Relaxed structures from a DFT study of these cases:
- MoOF4 adsorbed on a full inhibitor layer of acetylacetone (enol) (bound by Hacac + OH* → C5H7O2* + H2O; 3.6 per nm²) on amorphous Al2O3 with 7.2 OH per nm²
- the reaction MoOF4 → MoOF3* + F* at a full inhibitor layer of acetylacetone (enol) (bound by Hacac + OH* → C5H7O2* + H2O; 3.6 per nm²) on amorphous Al2O3 with 7.2 OH per nm²
- the reaction O-H* + MoOF4 → O-MoOF3* + HF at a full inhibitor layer of acetylacetone (enol) (bound by Hacac + OH* → C5H7O2* + H2O; 3.6 per nm²) on amorphous Al2O3 with 7.2 OH per nm²
- the reaction [C5H7O2]* + MoOF4 → F* + [C5H7O2]MoOF3* at a full inhibitor layer of acetylacetone (enol) (bound by Hacac + OH* → C5H7O2* + H2O; 3.6 per nm²) on amorphous Al2O3 with 7.2 OH per nm²
- MoOF4 adsorbed on a full inhibitor layer of acetylacetone (enol) (bound by Hacac + OH* → C5H7O2* + H2O; 3.6 per nm²), less one molecule per cell, on amorphous Al2O3 with 7.2 OH per nm²
- the reaction MoOF4 → MoOF3* + F* at a full inhibitor layer of acetylacetone (enol) (bound by Hacac + OH* → C5H7O2* + H2O; 3.6 per nm²), less one molecule per cell, on amorphous Al2O3 with 7.2 OH per nm²
- the reaction O-H* + MoOF4 → O-MoOF3* + HF at a full inhibitor layer of acetylacetone (enol) (bound by Hacac + OH* → C5H7O2* + H2O; 3.6 per nm²), less one molecule per cell, on amorphous Al2O3 with 7.2 OH per nm²
- the reaction [C5H7O2]* + MoOF4 → F* + [C5H7O2]MoOF3* at a full inhibitor layer of acetylacetone (enol) (bound by Hacac + OH* → C5H7O2* + H2O; 3.6 per nm²), less one molecule per cell, on amorphous Al2O3 with 7.2 OH per nm²

They can include metastable forms and reference structures, such as a clean host or a free molecule. Learned potentials proposed many of the starting structures, and made any amorphous part.

A slab (Al36C20F4H38MoO66), relaxed in r2SCAN+rVV10 with the first 52 atoms held:
165
Lattice="10.3634 0 0 -0.0736 10.699 0 0 0 30" pbc="T T F"
H 0.559 4.656 6
H 9.607 0.713 6.199
H 5.632 10.403 6.731
O 0.467 5.129 6.829
O 9.748 10.666 6.761
H 9.216 6.821 7.071
O 5.081 10.394 7.52
H 5.85 3.325 7.611
H 1.074 0.032 7.696
O 8.667 6.339 7.703
O 9.895 2.857 7.856
O 7.309 9.059 7.923
O 7.394 1.112 8.008
O 5.21 2.731 8.013
O 2.407 3.369 8.13
Al 9.449 4.684 8.081
Al 1.776 5.05 8.104
O 2.843 6.349 8.106
Al 8.641 10.293 8.097
O 1.708 0.529 8.281
Al 1.059 2.227 8.485
Al 5.694 1.061 8.626
O 7.882 4.029 8.639
O 9.609 8.793 8.656
Al 8.473 2.212 8.85
Al 5.698 9.097 8.78
Al 8.071 7.672 8.858
O 3.776 9.044 9.201
Al 3.864 3.176 9.336
O 0.419 4.942 9.326
O 9.387 0.712 9.424
Al 3.141 7.388 9.432
O 4.031 1.361 9.509
O 6.329 7.542 9.528
Al 2.936 10.63 9.5
O 5.972 10.427 9.972
Al 6.879 4.149 10.114
O 0.801 2.328 10.245
O 5.134 4.168 10.174
Al 10.305 8.272 10.16
O 1.593 7.613 10.329
O 9.011 7.104 10.36
O 7.605 2.534 10.503
O 2.728 4.054 10.619
Al 0.226 0.58 10.739
O 4.096 6.629 10.674
Al 0.954 4.024 10.781
O 1.936 10.629 10.955
O 7.274 5.504 11.122
Al 5.875 6.843 11.183
O 9.971 9.604 11.252
Al 4.009 4.947 11.604
Al 5.912 10.113 11.645
Al 8.87 5.957 11.729
O 10.037 4.603 11.926
Al 8.028 1.827 12.087
Al 1.987 7.287 12.079
O 9.72 1.264 12.214
O 6.46 8.436 12.198
O 2.466 5.657 12.516
O 4.416 10.459 12.539
O 6.874 0.588 12.559
O 5.233 5.976 12.595
O 4.552 3.54 12.723
O 0.258 7.468 12.694
Al 2.559 10.388 12.696
Al 10.078 9.154 12.91
O 2.733 8.543 13.068
O 7.713 3.164 13.17
O 2.351 1.365 13.355
O 8.664 6.008 13.599
O 0.836 10.237 13.603
Al 6.056 3.276 13.748
Al 0.325 1.213 13.75
Al 3.536 2.549 13.787
Al 9.64 4.369 13.788
Al 7.092 8.452 13.9
O 0.368 2.965 14.014
Al 5.432 0.18 14.05
Al 2.331 5.307 14.235
O 8.887 8.719 14.186
Al 5.202 6.087 14.29
O 5.085 1.854 14.432
H 1.216 3.235 14.481
O 0.633 5.502 14.525
Al 10.087 7.015 14.473
O 6.732 9.968 14.749
O 2.728 3.732 14.763
O 6.06 4.653 14.833
O 3.549 6.538 14.782
O 6.546 7.09 14.818
Al 2.964 8.253 14.932
O 9.247 1.01 14.998
O 3.983 9.807 15.001
O 1.129 8.061 15.222
O 8.783 4.162 15.397
Al 7.58 5.558 15.362
H 0.75 8.837 15.698
Al 8.392 10.15 15.66
F 7.109 2.399 15.938
H 4.134 9.982 15.945
Al 9.003 2.523 16.029
O 9.122 6.615 16.109
O 0.418 2.475 16.562
O 10.039 9.818 16.567
H 3.041 5.555 16.816
O 7.672 8.757 16.803
H 2.906 3.181 16.895
H 1.061 5.485 16.944
O 3.327 8.233 16.86
O 5.1 0.617 17.021
O 7.759 0.453 17.116
O 6.822 5.616 17.081
H 1.119 7.209 17.223
H 2.769 1.5 17.332
H 4.706 5.772 17.258
C 9.564 6.279 17.303
Mo 6.415 1.467 17.602
C 3.68 5.947 17.594
C 0.648 6.291 17.556
C 2.501 2.511 17.657
C 1.023 2.624 17.673
F 5.648 3.166 17.807
C 3.482 7.417 17.843
H 1.893 9.808 17.802
O 8.533 2.701 17.917
C 10.129 9.651 17.852
C 7.863 8.807 18.054
C 7.376 5.64 18.217
C 8.747 5.876 18.34
H 5.983 7.899 18.395
H 3.533 5.369 18.504
C 1.061 9.978 18.481
H 2.945 2.682 18.633
H 0.873 6.099 18.602
C 9.077 9.213 18.629
H 1.151 0.335 18.767
C 0.329 2.833 18.874
C 6.699 8.519 18.922
C 9.312 2.785 18.954
H 6.201 9.474 19.113
C 3.527 7.79 19.194
O 3.814 10.139 19.17
H 9.213 5.752 19.306
F 6.408 1.145 19.424
H 6.122 4.404 19.409
C 6.542 5.408 19.436
H 5.694 6.092 19.441
H 1.208 9.397 19.388
H 9.201 9.158 19.701
H 0.901 2.906 19.788
C 3.669 9.062 19.795
H 3.531 6.958 19.887
H 6.972 8.093 19.887
H 3.663 0.642 19.972
C 8.669 2.764 20.302
H 7.683 3.217 20.286
H 7.121 5.551 20.346
F 3.417 1.434 20.515
H 8.534 1.724 20.609
H 9.302 3.254 21.04
C 3.68 9.122 21.305
H 4.599 9.61 21.637
H 2.862 9.764 21.64
H 3.592 8.144 21.774

A slab (Al36C20F3H37MoO66), relaxed in r2SCAN+rVV10 with the first 52 atoms held:
163
Lattice="10.3634 0 0 -0.0736 10.699 0 0 0 30" pbc="T T F"
H 0.559 4.656 6
H 9.607 0.713 6.199
H 5.632 10.403 6.731
O 0.467 5.129 6.829
O 9.748 10.666 6.761
H 9.216 6.821 7.071
O 5.081 10.394 7.52
H 5.85 3.325 7.611
H 1.074 0.032 7.696
O 8.667 6.339 7.703
O 9.895 2.857 7.856
O 7.309 9.059 7.923
O 7.394 1.112 8.008
O 5.21 2.731 8.013
O 2.407 3.369 8.13
Al 9.449 4.684 8.081
Al 1.776 5.05 8.104
O 2.843 6.349 8.106
Al 8.641 10.293 8.097
O 1.708 0.529 8.281
Al 1.059 2.227 8.485
Al 5.694 1.061 8.626
O 7.882 4.029 8.639
O 9.609 8.793 8.656
Al 8.473 2.212 8.85
Al 5.698 9.097 8.78
Al 8.071 7.672 8.858
O 3.776 9.044 9.201
Al 3.864 3.176 9.336
O 0.419 4.942 9.326
O 9.387 0.712 9.424
Al 3.141 7.388 9.432
O 4.031 1.361 9.509
O 6.329 7.542 9.528
Al 2.936 10.63 9.5
O 5.972 10.427 9.972
Al 6.879 4.149 10.114
O 0.801 2.328 10.245
O 5.134 4.168 10.174
Al 10.305 8.272 10.16
O 1.593 7.613 10.329
O 9.011 7.104 10.36
O 7.605 2.534 10.503
O 2.728 4.054 10.619
Al 0.226 0.58 10.739
O 4.096 6.629 10.674
Al 0.954 4.024 10.781
O 1.936 10.629 10.955
O 7.274 5.504 11.122
Al 5.875 6.843 11.183
O 9.971 9.604 11.252
Al 4.009 4.947 11.604
Al 5.912 10.116 11.645
Al 8.871 5.957 11.729
O 10.038 4.599 11.929
Al 8.029 1.827 12.087
Al 1.986 7.284 12.079
O 9.723 1.268 12.214
O 6.458 8.438 12.197
O 2.464 5.654 12.519
O 4.415 10.462 12.538
O 6.877 0.589 12.558
O 5.233 5.976 12.594
O 4.548 3.542 12.724
O 0.252 7.462 12.688
Al 2.559 10.385 12.697
Al 10.078 9.15 12.909
O 2.731 8.54 13.067
O 7.715 3.164 13.172
O 2.345 1.367 13.351
O 8.662 6.004 13.6
O 0.835 10.234 13.601
Al 0.328 1.211 13.748
Al 6.055 3.275 13.746
Al 3.532 2.548 13.785
Al 9.638 4.367 13.791
Al 7.089 8.455 13.897
O 0.359 2.96 14.041
Al 5.424 0.178 14.056
Al 2.329 5.304 14.24
O 8.883 8.717 14.183
Al 5.198 6.088 14.29
O 5.082 1.855 14.428
H 1.218 3.233 14.491
O 0.629 5.499 14.528
Al 10.082 7.012 14.469
O 2.719 3.725 14.768
O 6.059 4.653 14.828
O 3.547 6.533 14.784
O 6.543 7.092 14.813
O 6.731 9.97 14.75
Al 2.959 8.251 14.938
O 9.248 1.007 14.997
O 3.977 9.816 14.991
O 1.119 8.055 15.21
O 8.782 4.166 15.402
Al 7.575 5.56 15.356
H 0.744 8.831 15.69
Al 8.387 10.151 15.661
F 7.111 2.4 15.928
H 4.116 9.98 15.94
Al 9.012 2.523 16.019
O 9.105 6.622 16.107
O 0.427 2.451 16.587
O 10.034 9.808 16.555
O 3.308 8.254 16.831
O 7.657 8.77 16.819
H 2.92 3.15 16.918
H 2.981 5.58 16.852
O 5.126 0.624 16.993
H 1.028 5.501 16.97
O 7.784 0.47 17.127
O 6.799 5.63 17.07
H 1.096 7.228 17.225
H 4.656 5.783 17.267
C 9.536 6.304 17.309
H 2.777 1.497 17.477
Mo 6.426 1.476 17.595
C 3.638 5.98 17.613
C 0.618 6.317 17.57
C 2.497 2.529 17.712
C 1.017 2.65 17.697
F 5.646 3.173 17.812
C 3.456 7.457 17.841
C 10.134 9.653 17.841
H 1.897 9.849 17.775
O 8.526 2.732 17.904
C 7.863 8.825 18.067
C 7.34 5.677 18.21
C 8.709 5.917 18.345
H 5.953 7.984 18.439
H 3.492 5.422 18.537
C 1.065 9.997 18.459
H 0.84 6.14 18.618
C 9.088 9.219 18.627
H 2.927 2.782 18.679
H 1.132 0.352 18.751
C 0.305 2.917 18.877
C 9.288 2.862 18.944
C 6.71 8.564 18.956
O 3.819 10.229 19.07
C 3.524 7.869 19.167
H 6.257 9.534 19.182
H 9.165 5.814 19.319
F 6.424 1.177 19.428
H 6.053 4.467 19.387
C 6.488 5.464 19.422
H 5.653 6.163 19.413
H 1.234 9.412 19.36
C 3.721 9.182 19.712
H 9.219 9.173 19.699
H 0.859 3.051 19.796
H 3.558 7.063 19.892
H 6.994 8.109 19.905
H 7.622 3.282 20.232
C 8.63 2.883 20.285
H 7.059 5.6 20.339
H 8.548 1.856 20.651
H 9.228 3.45 20.998
C 3.847 9.24 21.23
H 4.188 10.231 21.525
H 4.536 8.481 21.607
H 2.873 9.045 21.69

A slab (Al36C20H38O65), relaxed in r2SCAN+rVV10 with the first 52 atoms held:
159
Lattice="10.3634 0 0 -0.0736 10.699 0 0 0 30" pbc="T T F"
H 0.559 4.656 6
H 9.607 0.713 6.199
H 5.632 10.403 6.731
O 0.467 5.129 6.829
O 9.748 10.666 6.761
H 9.216 6.821 7.071
O 5.081 10.394 7.52
H 5.85 3.325 7.611
H 1.074 0.032 7.696
O 8.667 6.339 7.703
O 9.895 2.857 7.856
O 7.309 9.059 7.923
O 7.394 1.112 8.008
O 5.21 2.731 8.013
O 2.407 3.369 8.13
Al 9.449 4.684 8.081
Al 1.776 5.05 8.104
O 2.843 6.349 8.106
Al 8.641 10.293 8.097
O 1.708 0.529 8.281
Al 1.059 2.227 8.485
Al 5.694 1.061 8.626
O 7.882 4.029 8.639
O 9.609 8.793 8.656
Al 8.473 2.212 8.85
Al 5.698 9.097 8.78
Al 8.071 7.672 8.858
O 3.776 9.044 9.201
Al 3.864 3.176 9.336
O 0.419 4.942 9.326
O 9.387 0.712 9.424
Al 3.141 7.388 9.432
O 4.031 1.361 9.509
O 6.329 7.542 9.528
Al 2.936 10.63 9.5
O 5.972 10.427 9.972
Al 6.879 4.149 10.114
O 0.801 2.328 10.245
O 5.134 4.168 10.174
Al 10.305 8.272 10.16
O 1.593 7.613 10.329
O 9.011 7.104 10.36
O 7.605 2.534 10.503
O 2.728 4.054 10.619
Al 0.226 0.58 10.739
O 4.096 6.629 10.674
Al 0.954 4.024 10.781
O 1.936 10.629 10.955
O 7.274 5.504 11.122
Al 5.875 6.843 11.183
O 9.971 9.604 11.252
Al 4.009 4.947 11.604
Al 5.911 10.109 11.64
Al 8.883 5.953 11.725
O 10.03 4.576 11.92
Al 8.03 1.83 12.082
Al 1.994 7.263 12.062
O 9.71 1.252 12.243
O 6.436 8.444 12.207
O 2.496 5.655 12.547
O 4.392 10.47 12.486
O 6.834 0.624 12.566
O 5.224 5.996 12.619
O 0.263 7.402 12.619
O 4.567 3.529 12.709
Al 2.544 10.401 12.685
Al 10.09 9.105 12.896
O 2.717 8.538 13.051
O 7.741 3.176 13.169
O 2.348 1.372 13.374
O 8.613 5.925 13.594
O 0.843 10.216 13.575
Al 6.067 3.27 13.741
Al 0.318 1.175 13.796
Al 3.52 2.579 13.789
Al 9.584 4.311 13.779
Al 7.125 8.449 13.901
Al 5.37 0.212 13.992
O 8.878 8.526 14.023
O 0.345 2.938 14.052
Al 2.301 5.338 14.272
Al 5.171 6.11 14.321
Al 10.002 6.994 14.399
O 5.062 1.873 14.46
H 1.185 3.236 14.506
O 0.589 5.495 14.498
O 6.667 9.966 14.71
O 2.738 3.766 14.773
O 6.042 4.648 14.832
O 3.515 6.589 14.87
O 6.537 7.107 14.866
Al 2.867 8.322 14.896
O 3.934 9.905 14.926
O 1.005 8.074 15.136
O 9.406 0.968 15.173
Al 7.578 5.539 15.334
O 8.765 4.151 15.433
H 0.665 8.798 15.68
Al 7.83 0.157 15.817
O 7.353 1.922 15.838
H 3.929 10.159 15.86
Al 9.104 2.554 16.111
O 9.114 6.629 16.112
H 6.602 2.159 16.387
O 0.529 2.738 16.643
O 2.891 8.584 16.744
H 1.139 5.397 16.822
H 5.363 7.661 16.956
O 8.666 9.773 16.984
O 6.306 0.116 17.122
H 2.923 3.658 17.111
O 6.869 5.474 17.08
H 1.221 7.123 17.11
C 9.635 6.206 17.241
H 2.977 1.926 17.322
C 0.743 6.208 17.443
H 4.311 6.322 17.365
C 4.654 7.301 17.707
C 1.109 2.762 17.773
C 2.596 2.849 17.766
C 3.519 8.263 17.825
O 8.657 2.385 17.952
C 7.503 5.4 18.168
C 8.499 9.576 18.245
C 8.861 5.71 18.277
H 0.046 8.611 18.314
O 1.825 10.605 18.438
C 6.317 10.661 18.376
H 0.986 6.008 18.485
H 4.371 0.563 18.727
H 5.18 7.198 18.653
H 3.002 2.952 18.771
C 9.402 2.44 19
C 0.4 2.684 18.978
C 9.629 8.945 18.989
C 7.382 9.978 18.97
C 3.188 8.772 19.065
C 5.344 0.631 19.209
H 6.656 3.785 19.205
H 9.368 5.477 19.202
H 5.603 1.695 19.261
C 6.749 4.865 19.346
C 2.323 9.886 19.309
H 5.741 5.276 19.363
H 9.273 8.122 19.609
H 10.066 9.702 19.643
H 0.948 2.683 19.91
H 3.714 8.357 19.918
H 7.384 9.824 20.04
H 5.296 0.235 20.222
H 7.674 2.016 20.205
C 8.739 2.19 20.327
H 7.256 5.054 20.291
H 9.185 1.311 20.799
C 2.075 10.214 20.778
H 1.495 0.384 20.854
H 8.9 3.034 21.001
H 1.622 9.364 21.294
H 3.017 10.429 21.288

A slab (Al36C20F4H38MoO66), relaxed in r2SCAN+rVV10 with the first 52 atoms held:
165
Lattice="10.3634 0 0 -0.0736 10.699 0 0 0 30" pbc="T T F"
H 0.559 4.656 6
H 9.607 0.713 6.199
H 5.632 10.403 6.731
O 0.467 5.129 6.829
O 9.748 10.666 6.761
H 9.216 6.821 7.071
O 5.081 10.394 7.52
H 5.85 3.325 7.611
H 1.074 0.032 7.696
O 8.667 6.339 7.703
O 9.895 2.857 7.856
O 7.309 9.059 7.923
O 7.394 1.112 8.008
O 5.21 2.731 8.013
O 2.407 3.369 8.13
Al 9.449 4.684 8.081
Al 1.776 5.05 8.104
O 2.843 6.349 8.106
Al 8.641 10.293 8.097
O 1.708 0.529 8.281
Al 1.059 2.227 8.485
Al 5.694 1.061 8.626
O 7.882 4.029 8.639
O 9.609 8.793 8.656
Al 8.473 2.212 8.85
Al 5.698 9.097 8.78
Al 8.071 7.672 8.858
O 3.776 9.044 9.201
Al 3.864 3.176 9.336
O 0.419 4.942 9.326
O 9.387 0.712 9.424
Al 3.141 7.388 9.432
O 4.031 1.361 9.509
O 6.329 7.542 9.528
Al 2.936 10.63 9.5
O 5.972 10.427 9.972
Al 6.879 4.149 10.114
O 0.801 2.328 10.245
O 5.134 4.168 10.174
Al 10.305 8.272 10.16
O 1.593 7.613 10.329
O 9.011 7.104 10.36
O 7.605 2.534 10.503
O 2.728 4.054 10.619
Al 0.226 0.58 10.739
O 4.096 6.629 10.674
Al 0.954 4.024 10.781
O 1.936 10.629 10.955
O 7.274 5.504 11.122
Al 5.875 6.843 11.183
O 9.971 9.604 11.252
Al 4.009 4.947 11.604
Al 5.93 10.049 11.621
Al 8.878 5.949 11.716
O 10.019 4.564 11.888
Al 7.964 1.8 12.05
Al 2.039 7.251 12.083
O 9.607 1.213 12.209
O 6.486 8.422 12.214
O 4.417 10.385 12.45
O 6.829 0.567 12.557
O 5.254 5.982 12.59
O 0.309 7.402 12.632
O 4.601 3.555 12.711
O 2.545 5.654 12.664
Al 2.56 10.448 12.683
Al 10.161 9.107 12.9
O 7.772 3.165 13.138
O 2.666 8.596 13.068
O 2.6 1.366 13.355
O 8.636 5.916 13.568
O 0.774 10.342 13.62
Al 6.124 3.343 13.689
Al 9.596 4.272 13.721
Al 3.679 2.545 13.81
Al 5.373 0.203 13.927
Al 10.235 1.093 13.878
O 0.336 2.818 13.923
Al 7.197 8.498 13.913
O 8.943 8.535 14.021
Al 5.257 6.162 14.277
O 5.262 1.892 14.421
O 0.562 5.391 14.424
Al 10.034 6.95 14.366
Al 2.305 5.456 14.468
H 1.014 3.005 14.582
O 6.073 4.679 14.809
O 3.657 6.672 14.834
O 6.64 7.109 14.819
O 6.619 9.97 14.758
O 3.043 3.838 14.915
Al 2.966 8.357 14.91
O 3.949 9.941 14.939
O 8.958 1.021 15.141
O 1.163 7.9 15.125
Al 7.634 5.544 15.332
O 8.781 4.126 15.365
H 4.088 10.221 15.86
Al 7.467 0.291 16.007
H 1.987 0.23 16.126
O 9.088 6.683 16.1
H 1.043 7.963 16.081
Al 8.982 2.641 16.238
F 3.28 1.948 16.394
O 0.409 2.184 16.443
F 2.085 5.276 16.438
H 5.545 8.576 16.417
O 7.31 2.023 16.5
H 0.369 10.184 16.47
O 3.004 8.438 16.839
C 1.271 0.049 16.923
H 6.551 2.446 16.92
Mo 3.337 3.77 16.905
H 5.375 6.915 16.933
O 5.723 0.172 17.021
O 6.954 5.278 17.048
C 5.298 7.943 17.261
O 8.207 10.07 17.349
C 0.642 1.303 17.365
F 4.241 5.297 17.44
C 9.399 6.709 17.379
H 1.166 6.811 17.43
F 5.026 3.112 17.48
H 0.336 8.393 17.549
C 3.91 8.203 17.736
H 1.609 10.163 17.74
C 0.297 7.338 17.824
H 6.035 8.101 18.048
O 9.031 3.159 18.066
O 2.337 3.516 18.207
C 7.408 5.511 18.197
H 3.533 0.349 18.34
C 5.675 0.256 18.288
C 8.609 6.197 18.387
C 7.905 10.157 18.607
C 0.214 1.5 18.673
H 0.375 7.32 18.905
C 4.386 0.613 18.957
C 9.659 2.51 18.97
H 4.368 1.694 19.111
C 3.714 8.131 19.111
C 6.724 10.697 19.094
H 9.883 9.567 19.228
H 6.432 3.973 19.272
H 5.629 5.526 19.336
H 0.587 0.846 19.448
C 6.609 5.045 19.368
H 8.979 6.304 19.395
H 4.585 7.773 19.647
O 1.667 9.233 19.608
C 8.858 9.552 19.579
H 8.566 8.507 19.727
H 4.3 0.128 19.927
C 2.636 8.537 19.947
H 6.67 0.034 20.168
H 7.103 5.263 20.313
C 9.324 2.847 20.387
H 8.796 10.05 20.546
H 8.258 2.681 20.562
H 9.516 3.91 20.55
H 9.908 2.262 21.094
C 2.714 8.106 21.403
H 2.04 7.254 21.542
H 3.712 7.795 21.71
H 2.356 8.912 22.043

A slab (Al36C20F4H38MoO66), relaxed in r2SCAN+rVV10 with the first 52 atoms held:
165
Lattice="10.3634 0 0 -0.0736 10.699 0 0 0 30" pbc="T T F"
H 0.559 4.656 6
H 9.607 0.713 6.199
H 5.632 10.403 6.731
O 0.467 5.129 6.829
O 9.748 10.666 6.761
H 9.216 6.821 7.071
O 5.081 10.394 7.52
H 5.85 3.325 7.611
H 1.074 0.032 7.696
O 8.667 6.339 7.703
O 9.895 2.857 7.856
O 7.309 9.059 7.923
O 7.394 1.112 8.008
O 5.21 2.731 8.013
O 2.407 3.369 8.13
Al 9.449 4.684 8.081
Al 1.776 5.05 8.104
O 2.843 6.349 8.106
Al 8.641 10.293 8.097
O 1.708 0.529 8.281
Al 1.059 2.227 8.485
Al 5.694 1.061 8.626
O 7.882 4.029 8.639
O 9.609 8.793 8.656
Al 8.473 2.212 8.85
Al 5.698 9.097 8.78
Al 8.071 7.672 8.858
O 3.776 9.044 9.201
Al 3.864 3.176 9.336
O 0.419 4.942 9.326
O 9.387 0.712 9.424
Al 3.141 7.388 9.432
O 4.031 1.361 9.509
O 6.329 7.542 9.528
Al 2.936 10.63 9.5
O 5.972 10.427 9.972
Al 6.879 4.149 10.114
O 0.801 2.328 10.245
O 5.134 4.168 10.174
Al 10.305 8.272 10.16
O 1.593 7.613 10.329
O 9.011 7.104 10.36
O 7.605 2.534 10.503
O 2.728 4.054 10.619
Al 0.226 0.58 10.739
O 4.096 6.629 10.674
Al 0.954 4.024 10.781
O 1.936 10.629 10.955
O 7.274 5.504 11.122
Al 5.875 6.843 11.183
O 9.971 9.604 11.252
Al 4.009 4.947 11.604
Al 5.929 10.051 11.622
Al 8.879 5.949 11.716
O 10.019 4.563 11.888
Al 7.964 1.8 12.05
Al 2.039 7.251 12.083
O 9.608 1.213 12.21
O 6.483 8.423 12.213
O 4.415 10.387 12.45
O 6.828 0.569 12.558
O 5.254 5.982 12.59
O 0.309 7.401 12.631
O 4.602 3.556 12.711
O 2.545 5.653 12.664
Al 2.559 10.448 12.683
Al 10.161 9.106 12.9
O 7.773 3.166 13.14
O 2.666 8.596 13.068
O 2.596 1.368 13.352
O 8.635 5.915 13.568
O 0.774 10.341 13.621
Al 6.124 3.343 13.692
Al 9.591 4.27 13.722
Al 3.678 2.545 13.806
Al 5.371 0.204 13.927
Al 10.235 1.091 13.879
O 0.331 2.817 13.928
Al 7.196 8.498 13.912
O 8.943 8.535 14.02
Al 5.256 6.162 14.277
O 5.259 1.893 14.421
O 0.561 5.389 14.425
Al 10.033 6.948 14.365
Al 2.304 5.455 14.467
H 1.011 3.006 14.586
O 6.072 4.679 14.81
O 3.656 6.672 14.835
O 6.64 7.109 14.818
O 6.616 9.969 14.756
O 3.043 3.837 14.917
Al 2.964 8.358 14.911
O 3.945 9.944 14.938
O 8.958 1.018 15.141
O 1.161 7.898 15.124
Al 7.633 5.545 15.334
O 8.778 4.126 15.367
H 4.081 10.225 15.859
Al 7.466 0.288 16.006
H 1.978 0.224 16.141
O 9.087 6.682 16.099
H 1.049 7.948 16.081
Al 8.977 2.64 16.238
F 3.271 1.946 16.399
F 2.084 5.276 16.44
H 5.539 8.574 16.408
O 7.305 2.02 16.493
O 0.403 2.182 16.451
H 0.361 10.179 16.49
O 2.999 8.442 16.837
C 1.262 0.048 16.94
H 6.546 2.442 16.915
Mo 3.336 3.769 16.906
H 5.361 6.914 16.926
O 5.72 0.172 17.023
O 6.948 5.287 17.049
C 5.292 7.942 17.252
O 8.205 10.064 17.346
C 0.631 1.302 17.376
C 9.401 6.704 17.378
H 1.168 6.806 17.432
F 5.025 3.109 17.474
F 4.236 5.292 17.455
H 0.338 8.389 17.542
C 3.908 8.21 17.734
C 0.299 7.336 17.822
H 1.602 10.165 17.758
H 6.035 8.096 18.035
O 9.016 3.158 18.066
O 2.335 3.513 18.206
C 7.406 5.515 18.198
C 5.677 0.259 18.29
H 3.538 0.413 18.33
C 8.614 6.19 18.386
C 7.904 10.15 18.605
C 0.198 1.501 18.682
H 0.375 7.322 18.903
C 4.394 0.631 18.963
C 9.639 2.51 18.974
C 3.72 8.151 19.108
C 6.725 10.694 19.094
H 4.408 1.707 19.155
H 9.882 9.562 19.223
H 6.375 4.004 19.263
C 6.6 5.066 19.371
H 5.641 5.589 19.354
H 8.987 6.291 19.393
H 0.566 0.848 19.46
H 4.599 7.806 19.644
O 1.66 9.223 19.631
C 8.857 9.541 19.573
H 8.569 8.494 19.711
H 4.287 0.118 19.916
C 2.652 8.557 19.959
H 6.673 0.033 20.168
H 7.111 5.252 20.313
C 9.294 2.847 20.389
H 8.793 10.03 20.545
H 8.228 2.682 20.556
H 9.486 3.911 20.551
H 9.874 2.263 21.101
C 2.818 8.179 21.425
H 2.883 7.094 21.535
H 3.747 8.593 21.827
H 1.976 8.558 22
